Relaxed structures from a DFT study of Na on In's site in free-standing monolayer InSe

They can include metastable forms and reference structures, such as a clean host or a free molecule. Learned potentials proposed many of the starting structures, and made any amorphous part.

A slab (In71NaSe72), relaxed in HSE06:
144
Lattice="24.2335 0 0 -12.1167 20.9868 0 0 0 21" pbc="T T F"
Se 12.117 16.225 7.184
Se -8.018 16.265 7.257
Se 8.019 16.266 7.255
Se -6.046 19.812 7.305
Se 6.047 19.811 7.303
Se 12.117 2.335 7.423
Se 10.085 5.821 7.437
Se 14.148 5.821 7.437
Se 8.061 9.298 7.425
Se 12.117 9.304 7.411
Se 16.173 9.298 7.426
Se -6.032 12.781 7.398
Se -2.006 12.784 7.435
Se 2.006 12.784 7.434
Se 6.033 12.781 7.396
Se 10.081 12.785 7.381
Se 14.153 12.785 7.382
Se -4.022 16.304 7.389
Se 0 16.304 7.401
Se 4.023 16.304 7.387
Se -2.021 19.824 7.41
Se 2.021 19.825 7.408
Se 8.044 2.339 7.456
Se 16.19 2.339 7.454
Se 3.952 2.406 7.467
Se 20.282 2.406 7.465
Se 6.027 5.819 7.491
Se 18.207 5.819 7.489
Se -4.009 9.278 7.478
Se 0 9.251 7.536
Se 4.009 9.278 7.477
Se -1.969 5.722 7.628
Se 1.969 5.723 7.628
Se -10.255 19.842 7.7
Se 10.256 19.842 7.701
Se 0 1.992 8.256
In 10.09 17.335 8.477
In 14.143 17.335 8.476
In 4.08 0.015 8.574
In 20.153 0.016 8.574
In -8.057 13.981 8.606
In 8.058 13.981 8.604
In 12.117 13.98 8.582
In -6.071 17.487 8.578
In -2.015 17.484 8.648
In 2.015 17.484 8.647
In 6.072 17.487 8.576
In 4.069 20.965 8.648
In 12.117 0 8.666
In 6.015 3.48 8.73
In 10.091 3.489 8.685
In 14.143 3.489 8.684
In 18.22 3.48 8.727
In 8.067 6.981 8.705
In 12.117 6.98 8.68
In 16.166 6.98 8.704
In -2.013 10.473 8.738
In 2.013 10.473 8.737
In 6.045 10.466 8.683
In 10.09 10.467 8.656
In 14.144 10.467 8.657
In 18.189 10.465 8.684
In -4.03 13.974 8.654
In 0 13.98 8.677
In 4.03 13.974 8.652
In -4.068 20.965 8.651
In -4.013 6.964 8.773
In 4.013 6.965 8.774
In 0 6.959 8.883
In 2.076 3.465 9.032
In 22.157 3.464 9.032
In 12.116 20.642 9.546
In 14.109 17.388 11.25
In 4.13 0.107 11.339
In 20.104 0.106 11.34
In 10.124 17.389 11.251
In -8.087 14.036 11.412
In 4.047 14.008 11.449
In 8.087 14.036 11.41
In 12.117 14.019 11.392
In -6.087 17.514 11.385
In -2.022 17.498 11.445
In 2.022 17.498 11.444
In 6.087 17.513 11.383
In 12.116 0.004 11.465
In 6.036 3.498 11.539
In 10.099 3.494 11.483
In 14.135 3.494 11.482
In 18.199 3.499 11.536
In 8.081 6.999 11.503
In 12.117 6.995 11.481
In 16.153 6.999 11.502
In -6.074 10.521 11.482
In -2.025 10.52 11.536
In 2.025 10.52 11.536
In 6.074 10.52 11.481
In 10.099 10.496 11.453
In 14.135 10.497 11.454
In -4.047 14.009 11.451
In 0 14.01 11.477
In -4.069 20.975 11.459
In 4.069 20.975 11.456
In -4.042 7.037 11.571
In 4.042 7.037 11.572
In 0 7.015 11.685
In -2.017 3.541 11.819
In 2.018 3.542 11.819
Se -10.39 20.007 11.75
Se 10.389 20.006 11.753
Se 8.086 2.311 12.728
Se 12.117 2.325 12.735
Se 16.148 2.311 12.726
Se 10.105 5.826 12.743
Se 14.129 5.826 12.742
Se 8.091 9.347 12.735
Se 12.117 9.341 12.718
Se 16.142 9.347 12.735
Se -6.089 12.876 12.7
Se -2.033 12.878 12.743
Se 2.033 12.878 12.742
Se 6.089 12.876 12.698
Se 10.104 12.859 12.658
Se 14.129 12.859 12.659
Se 0 16.349 12.713
Se -8.124 16.389 12.654
Se -4.077 16.357 12.669
Se 4.077 16.357 12.667
Se 8.123 16.388 12.653
Se 12.117 16.365 12.655
Se -6.114 19.807 12.698
Se -2.033 19.823 12.704
Se 2.033 19.823 12.703
Se 6.113 19.807 12.696
Se 6.078 5.837 12.783
Se 18.155 5.837 12.782
Se -4.073 9.395 12.784
Se 0 9.408 12.828
Se 4.073 9.395 12.784
Se 4.1 2.263 12.872
Se 20.133 2.263 12.871
Se -2.078 5.954 12.94
Se 2.078 5.955 12.941
Se 0 2.638 13.148
Na 12.115 20.931 13.816

A slab (In71NaSe72, charge +2), relaxed in HSE06:
144
Lattice="24.2335 0 0 -12.1167 20.9868 0 0 0 21" pbc="T T F"
Se -10.048 19.602 7.298
Se 11.97 16.169 7.573
Se 9.776 19.683 7.612
Se -7.955 16.213 7.69
Se 10.034 12.741 7.831
Se 14.135 12.766 7.825
Se 7.966 16.252 7.792
Se 12.093 9.286 7.909
Se 16.16 9.295 7.919
Se -6.02 12.765 7.884
Se 5.987 12.754 7.891
Se -4.017 16.304 7.924
Se 3.983 16.301 7.906
Se 1.974 19.821 7.949
Se 6.004 19.834 7.9
In 11.998 20.797 7.878
Se 12.085 2.333 7.991
Se 16.137 2.342 7.963
Se 20.213 2.391 8.023
Se 10.063 5.805 7.996
Se 14.123 5.819 7.961
Se 18.181 5.827 7.996
Se 3.992 9.247 8.012
Se -4.02 9.282 7.976
Se 8.028 9.263 7.951
Se -2.009 12.779 7.951
Se 1.986 12.774 7.959
Se -0.026 16.311 7.952
Se -2.077 19.832 8.011
Se 8.037 2.329 8.07
Se -1.995 5.746 8.118
Se 6 5.751 8.104
Se -0.007 9.236 8.058
Se -6.081 19.819 8.059
Se 3.958 2.32 8.24
Se 1.971 5.697 8.182
In 14.073 17.23 8.65
In -8.31 20.818 8.873
In 12.07 13.907 9.02
In 10.031 17.336 8.995
Se -0.033 2.001 9.1
In 14.124 10.452 9.14
In 8.02 13.931 9.09
In 16.165 13.913 9.063
In -6.064 17.391 9.141
In 6.011 17.475 9.129
In 12.107 0.002 9.238
In 16.113 0 9.201
In 20.078 0.038 9.219
In 14.123 3.502 9.231
In 12.108 6.985 9.214
In 16.14 6.989 9.219
In 10.069 10.447 9.157
In 6.026 10.459 9.208
In 18.174 10.452 9.187
In -4.03 13.949 9.17
In -0.01 13.973 9.212
In 4.01 13.97 9.174
In -2.019 17.472 9.224
In 1.999 17.481 9.198
In 8.096 0.021 9.325
In 10.11 3.506 9.281
In 18.12 3.509 9.257
In 4.002 6.977 9.346
In 8.064 6.978 9.267
In 20.182 6.987 9.282
In -2.026 10.467 9.251
In 1.999 10.47 9.266
In 6.102 3.478 9.413
In -0.031 6.962 9.409
In 21.956 3.578 9.591
In 2.141 3.565 9.696
Se -9.452 20.185 11.209
In 14.192 17.262 11.434
Na 0.02 0.472 11.714
In 12.115 14.037 11.828
In 10.085 17.579 11.789
In 14.125 10.501 11.942
In 8.074 14.015 11.886
In 16.144 13.976 11.874
In -6.05 17.436 11.935
In 6.065 17.501 11.929
In 12.166 0.012 12.039
In 16.17 0.006 12.002
In 14.147 3.514 12.033
In 12.128 7.02 12.017
In 16.143 7.01 12.021
In 6.07 10.537 12.007
In 10.112 10.528 11.957
In 18.146 10.512 11.987
In -4.042 13.989 11.972
In -0.001 14.003 12.013
In 4.043 14.009 11.975
In -2.002 17.486 12.022
In 2.03 17.495 11.999
In 8.133 20.97 12.027
In 8.215 0.061 12.119
In 10.149 3.536 12.085
In 18.168 3.502 12.064
In 20.163 7.044 12.087
In 4.039 7.074 12.145
In 8.113 7.054 12.067
In -2.044 10.525 12.051
In 2.019 10.533 12.065
In 6.158 3.593 12.214
In -0.031 7.057 12.215
In -2.031 3.582 12.401
In 1.926 3.648 12.489
In 4.334 0.201 12.859
Se 12.215 16.473 12.948
Se 10.243 19.842 12.971
Se 10.132 12.907 13.137
Se 14.108 12.884 13.125
Se -8.193 16.404 13.06
Se 8.143 16.352 13.097
Se 12.118 9.372 13.232
Se 16.125 9.366 13.242
Se -6.108 12.88 13.203
Se 6.092 12.881 13.217
Se -4.066 16.328 13.242
Se 4.069 16.339 13.22
Se 6.075 19.806 13.213
Se 12.144 2.333 13.311
Se 16.143 2.322 13.284
Se 14.13 5.847 13.282
Se 18.143 5.845 13.302
Se 10.121 5.869 13.316
Se -4.089 9.398 13.299
Se 4.068 9.422 13.331
Se 8.107 9.401 13.268
Se -2.043 12.872 13.274
Se 2.03 12.878 13.275
Se 0.008 16.333 13.27
Se -1.953 19.802 13.325
Se 2.049 19.815 13.273
Se 20.12 2.279 13.363
Se 8.147 2.352 13.414
Se 6.096 5.923 13.391
Se -0.017 9.429 13.356
Se -5.853 19.692 13.445
Se -2.091 5.982 13.479
Se 2.049 6.035 13.539
Se -0.03 2.486 13.633
Se 4.124 2.554 13.702

A slab (In71NaSe72, charge +2), relaxed in HSE06:
144
Lattice="24.2335 0 0 -12.1167 20.9868 0 0 0 21" pbc="T T F"
Se 10.039 19.605 7.294
Se 12.257 16.174 7.573
Se -9.785 19.688 7.609
Se 7.945 16.219 7.688
Se 14.191 12.745 7.829
Se 10.09 12.771 7.823
Se -7.975 16.257 7.794
Se 8.064 9.3 7.918
Se 12.131 9.291 7.909
Se -5.997 12.76 7.891
Se 1.999 12.785 7.949
Se 6.01 12.769 7.882
Se -3.993 16.307 7.907
Se 4.008 16.309 7.923
Se -6.014 19.839 7.901
Se -1.984 19.826 7.949
In -12.008 20.801 7.873
Se 8.087 2.346 7.963
Se 12.138 2.338 7.99
Se 4.012 2.395 8.024
Se 6.043 5.832 7.995
Se 10.101 5.824 7.961
Se 14.161 5.811 7.996
Se -4.002 9.252 8.011
Se 4.01 9.287 7.975
Se 16.195 9.268 7.951
Se -1.996 12.78 7.959
Se 0.016 16.316 7.952
Se 2.067 19.838 8.011
Se 16.187 2.334 8.071
Se 1.986 5.753 8.114
Se 18.224 5.757 8.104
Se -0.003 9.242 8.057
Se 6.07 19.824 8.056
Se 20.266 2.325 8.237
Se -1.98 5.702 8.181
In 10.152 17.234 8.648
In 8.301 20.822 8.867
In 12.155 13.911 9.019
In 14.193 17.342 8.996
Se 0.024 2.001 9.104
In 10.1 10.457 9.14
In -8.03 13.936 9.091
In 8.059 13.918 9.061
In 6.055 17.397 9.139
In -6.021 17.48 9.13
In 4.144 0.041 9.221
In 8.11 0.005 9.202
In 12.117 0.008 9.238
In 10.101 3.507 9.231
In 8.083 6.995 9.219
In 12.116 6.99 9.214
In -6.035 10.464 9.208
In 2.016 10.473 9.25
In 6.05 10.457 9.186
In 14.155 10.452 9.157
In -4.02 13.975 9.175
In 0 13.979 9.212
In 4.02 13.954 9.169
In -2.009 17.486 9.198
In 2.009 17.478 9.223
In 16.129 0.026 9.324
In 6.104 3.515 9.258
In 14.114 3.512 9.281
In -4.012 6.982 9.345
In 4.041 6.993 9.28
In 16.16 6.983 9.267
In -2.009 10.476 9.265
In 18.123 3.483 9.412
In 0.022 6.968 9.407
In 2.267 3.586 9.588
In 22.084 3.569 9.695
Se 9.432 20.192 11.207
In 10.033 17.264 11.431
Na -0.033 0.468 11.71
In 12.11 14.041 11.827
In -10.095 17.584 11.792
In 10.098 10.506 11.941
In -8.084 14.019 11.887
In 8.079 13.98 11.871
In 6.041 17.444 11.934
In -6.074 17.507 11.93
In 8.053 0.012 12.003
In 12.057 0.018 12.039
In 10.076 3.518 12.033
In 8.08 7.016 12.02
In 12.096 7.025 12.017
In -6.079 10.542 12.007
In 2.034 10.531 12.05
In 6.077 10.517 11.986
In 14.112 10.534 11.957
In -4.053 14.015 11.975
In -0.008 14.009 12.012
In 4.033 13.993 11.97
In -2.039 17.5 11.999
In 1.992 17.491 12.021
In -8.144 20.975 12.028
In 16.01 0.066 12.119
In 6.056 3.507 12.064
In 14.074 3.542 12.085
In 4.06 7.049 12.086
In -4.049 7.08 12.144
In 16.11 7.06 12.067
In -2.029 10.539 12.064
In 18.068 3.598 12.214
In 0.021 7.062 12.214
In 2.021 3.588 12.398
In -1.937 3.652 12.487
In 19.884 0.209 12.859
Se 12.009 16.477 12.948
Se -10.252 19.847 12.976
Se 10.115 12.889 13.124
Se 14.092 12.912 13.139
Se -8.153 16.357 13.098
Se 8.183 16.409 13.056
Se 8.099 9.371 13.242
Se 12.106 9.378 13.232
Se -6.102 12.886 13.217
Se 6.098 12.886 13.202
Se -4.078 16.345 13.221
Se 4.057 16.333 13.239
Se -6.086 19.812 13.214
Se 8.081 2.328 13.285
Se 12.08 2.339 13.311
Se 6.08 5.851 13.301
Se 10.093 5.853 13.281
Se 14.103 5.874 13.317
Se -4.078 9.427 13.331
Se 4.079 9.403 13.297
Se 16.117 9.407 13.269
Se -2.04 12.884 13.275
Se 2.034 12.878 13.272
Se -0.018 16.339 13.27
Se -2.059 19.82 13.273
Se 1.944 19.808 13.323
Se 4.102 2.284 13.362
Se 16.077 2.357 13.413
Se 18.128 5.929 13.39
Se 0.007 9.435 13.354
Se 5.841 19.697 13.449
Se -2.058 6.04 13.537
Se 2.081 5.987 13.48
Se 0.02 2.488 13.626
Se 20.1 2.561 13.706

A slab (In71NaSe72, charge +1, net moment 1 μB), relaxed in HSE06:
144
Lattice="24.2335 0 0 -12.1167 20.9868 0 0 0 21" pbc="T T F"
Se 4.064 2.347 7.093
Se -2.026 5.855 7.147
Se 2.026 5.861 7.133
Se -8.055 16.303 7.14
Se -6.025 19.81 7.129
Se 8.09 2.331 7.156
Se 12.123 2.338 7.171
Se 16.153 2.349 7.181
Se 20.182 2.315 7.217
Se -0.001 2.523 7.196
Se 6.063 5.841 7.156
Se 10.102 5.832 7.16
Se 14.138 5.834 7.173
Se 18.178 5.825 7.197
Se -4.041 9.336 7.167
Se 0 9.332 7.172
Se 4.044 9.343 7.161
Se 8.085 9.33 7.171
Se 12.121 9.326 7.172
Se 16.156 9.328 7.171
Se -6.052 12.82 7.167
Se -2.011 12.83 7.171
Se 2.019 12.829 7.167
Se 6.066 12.822 7.173
Se 10.11 12.814 7.181
Se 14.133 12.83 7.196
Se -4.034 16.321 7.171
Se 0.004 16.321 7.167
Se 12.096 16.321 7.217
Se -9.928 19.722 7.193
Se -2.003 19.818 7.161
Se 2.021 19.83 7.173
Se 4.047 16.328 7.33
Se 10.014 19.773 7.281
Se 8.149 16.337 7.415
Se 6.107 19.877 7.416
In 0.078 0.042 7.608
In 12.105 0.014 8.428
In 6.069 3.504 8.398
In 10.096 3.505 8.418
In 14.124 3.516 8.437
In -4.034 7.017 8.433
In 0.004 6.995 8.42
In 4.043 7.008 8.41
In 8.083 6.991 8.418
In 12.115 6.994 8.426
In 16.151 7.003 8.433
In -6.059 10.493 8.428
In -2.021 10.496 8.425
In 2.019 10.489 8.423
In 6.064 10.475 8.428
In 10.107 10.473 8.436
In 14.14 10.486 8.433
In -8.058 13.987 8.432
In -4.037 13.988 8.424
In -0.001 13.991 8.432
In -6.056 17.493 8.418
In -2.023 17.491 8.423
In -4.027 20.984 8.41
In 4.181 0.084 8.458
In 16.077 0.063 8.477
In 18.158 3.51 8.466
In 2.162 3.576 8.462
In 22.106 3.598 8.515
In 4.038 13.915 8.457
In 8.092 13.892 8.476
In 12.118 13.97 8.465
In 14.174 17.342 8.51
In 1.953 17.526 8.458
In 6.073 17.498 8.474
In 20.24 0.121 8.662
In 10.224 17.467 8.661
In 12.079 0.014 11.23
In 2.01 3.491 11.248
In 6.039 3.486 11.204
In 10.082 3.502 11.217
In 14.117 3.517 11.238
In -4.034 7.011 11.235
In 0.001 6.992 11.226
In 4.025 6.98 11.213
In 8.074 6.981 11.217
In 12.109 6.992 11.226
In 16.148 7.004 11.232
In -6.06 10.493 11.227
In -2.025 10.494 11.224
In 2.014 10.48 11.224
In 6.051 10.454 11.23
In 10.104 10.467 11.238
In 14.139 10.483 11.232
In -8.062 13.99 11.234
In -4.042 13.987 11.223
In -0.009 13.986 11.233
In -6.062 17.492 11.224
In -2.033 17.491 11.224
In -8.087 20.982 11.244
In -4.061 20.983 11.212
In 16.051 0.057 11.265
In -2.024 3.55 11.305
In 18.166 3.504 11.269
In 4.027 13.903 11.25
In 8.075 13.873 11.264
In 12.117 13.981 11.268
In -10.051 17.458 11.3
In 1.937 17.524 11.25
In 6.064 17.493 11.417
In 20.332 0.033 11.459
In 10.194 17.592 11.458
Se -10.266 19.892 12.038
Se -0.022 2.157 12.058
Se 8.09 16.236 12.44
Se 3.985 16.292 12.423
Se 5.988 19.875 12.44
Se 4.039 2.33 12.486
Se 8.064 2.33 12.457
Se 12.099 2.34 12.482
Se 16.127 2.364 12.527
Se 2.016 5.835 12.484
Se 6.05 5.819 12.457
Se 10.09 5.826 12.479
Se 14.128 5.84 12.49
Se 18.172 5.848 12.486
Se -2.02 5.887 12.523
Se -4.042 9.34 12.486
Se -0.003 9.328 12.472
Se 4.028 9.309 12.477
Se 8.076 9.308 12.482
Se 12.122 9.316 12.49
Se 16.158 9.329 12.489
Se -6.05 12.817 12.485
Se -2.022 12.824 12.481
Se 1.996 12.806 12.504
Se 6.039 12.771 12.525
Se 10.111 12.785 12.526
Se 14.15 12.814 12.485
Se -8.028 16.295 12.524
Se -4.04 16.321 12.471
Se -0.029 16.313 12.505
Se -6.057 19.815 12.483
Se -2.042 19.821 12.476
Se 1.963 19.831 12.526
Se 20.183 2.405 12.586
Se 12.176 16.278 12.582
Se 9.849 19.678 12.897
Na 0.051 0.023 13.907

A slab (In71NaSe72, charge +1, net moment 1 μB), relaxed in HSE06:
144
Lattice="24.2335 0 0 -12.1167 20.9868 0 0 0 21" pbc="T T F"
In 0.171 0.137 7.196
Se 10.021 19.575 7.373
Se 12.261 16.166 7.713
Se -9.782 19.692 7.75
Se 7.941 16.195 7.838
Se -7.985 16.253 7.943
Se 14.191 12.741 7.979
Se -5.997 12.756 8.038
Se 6.01 12.757 8.037
Se 10.091 12.764 7.975
Se -5.994 19.838 8.041
Se 8.087 2.34 8.108
Se 12.141 2.33 8.139
Se 6.042 5.824 8.141
Se 10.102 5.818 8.107
Se 14.163 5.804 8.14
Se 4.013 9.278 8.128
Se 8.064 9.293 8.071
Se 12.132 9.285 8.058
Se 16.197 9.262 8.096
Se -1.993 12.777 8.105
Se 2.003 12.781 8.101
Se -3.989 16.3 8.051
Se 0.019 16.309 8.103
Se 4.006 16.3 8.07
Se -1.974 19.82 8.095
Se 16.192 2.327 8.21
Se 4.004 2.39 8.152
Se 18.228 5.749 8.242
Se 1.985 5.76 8.236
Se -4.001 9.249 8.156
Se 0.001 9.249 8.197
Se 2.069 19.83 8.157
Se 6.067 19.826 8.199
Se -1.977 5.72 8.288
Se 20.279 2.314 8.36
In 10.158 17.306 8.731
In 8.365 20.79 8.932
Se 0.03 1.983 9.135
In -10.059 17.423 9.106
In -8.033 13.948 9.233
In 8.063 13.92 9.211
In 12.155 13.931 9.16
In 4.082 0.004 9.307
In 6.049 10.449 9.338
In 10.102 10.456 9.288
In 14.158 10.452 9.302
In -4.021 13.972 9.318
In 4.027 13.951 9.319
In 6.066 17.402 9.268
In -6.032 17.482 9.257
In -2.01 17.481 9.342
In -4.009 20.981 9.343
In 6.078 3.492 9.392
In 10.097 3.497 9.374
In 14.125 3.501 9.421
In 4.03 6.971 9.423
In 8.079 6.983 9.364
In 12.118 6.983 9.358
In 16.17 6.972 9.406
In -6.032 10.461 9.351
In -2.008 10.471 9.407
In 2.02 10.467 9.398
In 0.003 13.972 9.36
In 2.015 17.472 9.37
In 0.006 20.984 9.384
In 16.145 0.015 9.462
In 18.157 3.459 9.536
In -3.997 6.966 9.478
In 0.021 6.961 9.531
In 2.172 3.54 9.667
In 22.184 3.532 9.751
Se 9.455 20.181 11.313
In 10.043 17.265 11.519
Na 0.05 0.405 11.64
In -10.099 17.594 11.907
In -8.082 14.019 12.027
In 8.084 13.979 12.018
In 12.112 14.05 11.966
In 8.054 0.002 12.141
In -6.073 10.532 12.148
In 6.076 10.507 12.137
In 10.1 10.504 12.088
In 14.116 10.532 12.1
In -4.052 14.008 12.118
In 4.039 13.988 12.12
In 6.051 17.443 12.062
In -6.079 17.503 12.058
In -2.039 17.494 12.142
In -8.146 20.963 12.119
In 12.062 0.007 12.184
In 6.043 3.487 12.195
In 10.074 3.508 12.174
In 14.083 3.531 12.223
In 4.047 7.023 12.227
In 8.077 7.004 12.164
In 12.098 7.017 12.159
In 16.12 7.049 12.203
In -2.025 10.526 12.206
In 2.035 10.517 12.196
In -0.005 14 12.16
In 2 17.484 12.167
In 16.02 0.059 12.254
In 18.083 3.581 12.334
In 0.021 7.036 12.339
In -4.03 7.055 12.276
In -1.923 3.617 12.542
In 2.013 3.553 12.474
In 19.914 0.196 12.941
Se 12.004 16.48 13.074
Se -10.238 19.844 13.123
Se -8.155 16.355 13.229
Se 8.197 16.411 13.176
Se 10.122 12.883 13.269
Se 14.093 12.907 13.279
Se -6.087 19.807 13.341
Se 8.079 2.321 13.423
Se 12.084 2.333 13.45
Se 6.077 5.835 13.437
Se 10.096 5.844 13.422
Se 4.077 9.383 13.441
Se 8.101 9.36 13.386
Se 12.11 9.369 13.374
Se 16.121 9.396 13.408
Se -6.099 12.876 13.359
Se -2.038 12.872 13.418
Se 2.037 12.867 13.418
Se 6.102 12.876 13.351
Se -4.08 16.338 13.359
Se -0.014 16.331 13.413
Se 4.067 16.33 13.381
Se -2.054 19.812 13.418
Se 4.092 2.267 13.48
Se 16.087 2.353 13.547
Se 14.109 5.866 13.453
Se 18.137 5.913 13.517
Se -4.072 9.407 13.466
Se 0.008 9.412 13.49
Se 1.953 19.802 13.467
Se 2.07 5.948 13.605
Se 5.861 19.701 13.57
Se 0.016 2.403 13.667
Se -2.046 5.995 13.656
Se 20.116 2.545 13.804

A slab (In71NaSe72), relaxed in HSE06:
144
Lattice="24.2335 0 0 -12.1167 20.9868 0 0 0 21" pbc="T T F"
Se -9.882 19.677 7.595
Se 9.876 19.678 7.595
Se 12.113 2.334 7.733
Se 10.085 5.827 7.736
Se 14.139 5.827 7.736
Se 8.062 9.311 7.729
Se 12.112 9.314 7.716
Se 16.163 9.311 7.729
Se -6.04 12.797 7.715
Se -2.014 12.799 7.749
Se 6.032 12.798 7.716
Se 10.083 12.802 7.7
Se 14.142 12.802 7.7
Se -8.057 16.288 7.711
Se -4.039 16.317 7.729
Se -0.004 16.312 7.733
Se 4.031 16.317 7.73
Se 8.049 16.289 7.715
Se 12.112 16.297 7.699
Se -2.023 19.82 7.726
Se 2.015 19.819 7.726
Se 8.062 2.337 7.754
Se 16.162 2.337 7.754
Se 3.99 2.364 7.847
Se 20.234 2.365 7.846
Se 6.031 5.822 7.791
Se 18.193 5.822 7.791
Se -4.021 9.297 7.768
Se -0.004 9.259 7.836
Se 4.012 9.297 7.769
Se 2.007 12.799 7.75
Se -6.069 19.833 7.755
Se 6.061 19.832 7.759
Se -1.987 5.749 7.895
Se 1.979 5.748 7.895
In 12.114 20.774 7.931
In 12.113 -0.002 8.984
In 16.136 -0.002 9.001
Se -0.005 2.04 9.023
In 10.097 3.5 8.995
In 14.128 3.5 8.995
In 8.075 6.994 9.006
In 12.112 6.99 8.984
In 16.15 6.994 9.005
In -2.021 10.483 9.037
In 2.013 10.483 9.038
In 6.047 10.478 8.991
In 10.091 10.478 8.97
In 14.134 10.478 8.97
In 18.178 10.478 8.99
In 12.112 13.947 8.955
In -4.038 13.981 8.984
In -0.004 13.985 8.999
In 4.03 13.982 8.986
In 8.057 13.952 8.966
In 16.169 13.952 8.965
In 10.081 17.358 9.027
In 14.145 17.356 9.025
In -6.057 17.479 8.991
In -2.021 17.486 8.984
In 2.013 17.486 8.984
In 6.048 17.479 8.993
In -4.027 20.984 9
In 4.096 0.036 9.101
In 20.133 0.036 9.101
In 6.08 3.501 9.057
In 18.144 3.501 9.057
In -4.032 6.994 9.063
In 4.024 6.993 9.063
In -0.004 6.964 9.17
In 2.247 3.586 9.396
In 21.977 3.587 9.396
In 8.089 0.003 11.797
In 12.112 0.003 11.783
In 16.134 0.004 11.798
Na -0.007 0.333 11.802
In 10.098 3.503 11.794
In 14.127 3.503 11.794
In 8.082 7.003 11.804
In 12.112 6.999 11.783
In 16.143 7.004 11.803
In -2.035 10.523 11.835
In 2.026 10.523 11.836
In 6.069 10.516 11.789
In 10.097 10.496 11.769
In 14.128 10.496 11.769
In 18.156 10.516 11.788
In -4.048 14.001 11.784
In -0.004 14.005 11.798
In 4.039 14.001 11.785
In 8.074 13.991 11.764
In 12.112 14 11.754
In 16.151 13.992 11.762
In -10.088 17.549 11.826
In -6.062 17.491 11.791
In -2.022 17.496 11.783
In 2.013 17.496 11.784
In 6.053 17.49 11.793
In 10.08 17.55 11.828
In 6.052 3.495 11.862
In 18.173 3.495 11.863
In -4.058 7.049 11.865
In 4.05 7.049 11.866
In -8.111 20.959 11.91
In 8.103 20.959 11.911
In -0.004 7.033 11.977
In -2.03 3.609 12.193
In 2.02 3.608 12.193
Se 12.112 2.332 13.042
Se 10.103 5.834 13.048
Se 14.122 5.834 13.048
Se 8.085 9.342 13.04
Se 12.113 9.333 13.028
Se 16.14 9.342 13.04
Se -6.071 12.842 13.035
Se 6.062 12.842 13.037
Se 10.099 12.829 13.01
Se 14.127 12.829 13.009
Se -8.072 16.301 13.019
Se -4.037 16.328 13.034
Se -0.004 16.337 13.041
Se 4.028 16.328 13.037
Se 8.064 16.301 13.019
Se 12.113 16.317 12.997
Se -10.1 19.81 13.028
Se -2.01 19.821 13.043
Se 2.001 19.821 13.044
Se 10.089 19.809 13.034
Se 8.102 2.329 13.063
Se 16.123 2.33 13.064
Se 6.076 5.848 13.08
Se 18.149 5.849 13.08
Se -4.075 9.393 13.085
Se -0.004 9.415 13.118
Se 4.067 9.392 13.086
Se -2.03 12.863 13.06
Se 2.021 12.863 13.061
Se -6.015 19.81 13.053
Se 6.006 19.81 13.053
Se 4.109 2.307 13.188
Se 20.115 2.308 13.189
Se -2.084 6.018 13.264
Se 2.076 6.017 13.264
Se -0.005 2.6 13.405
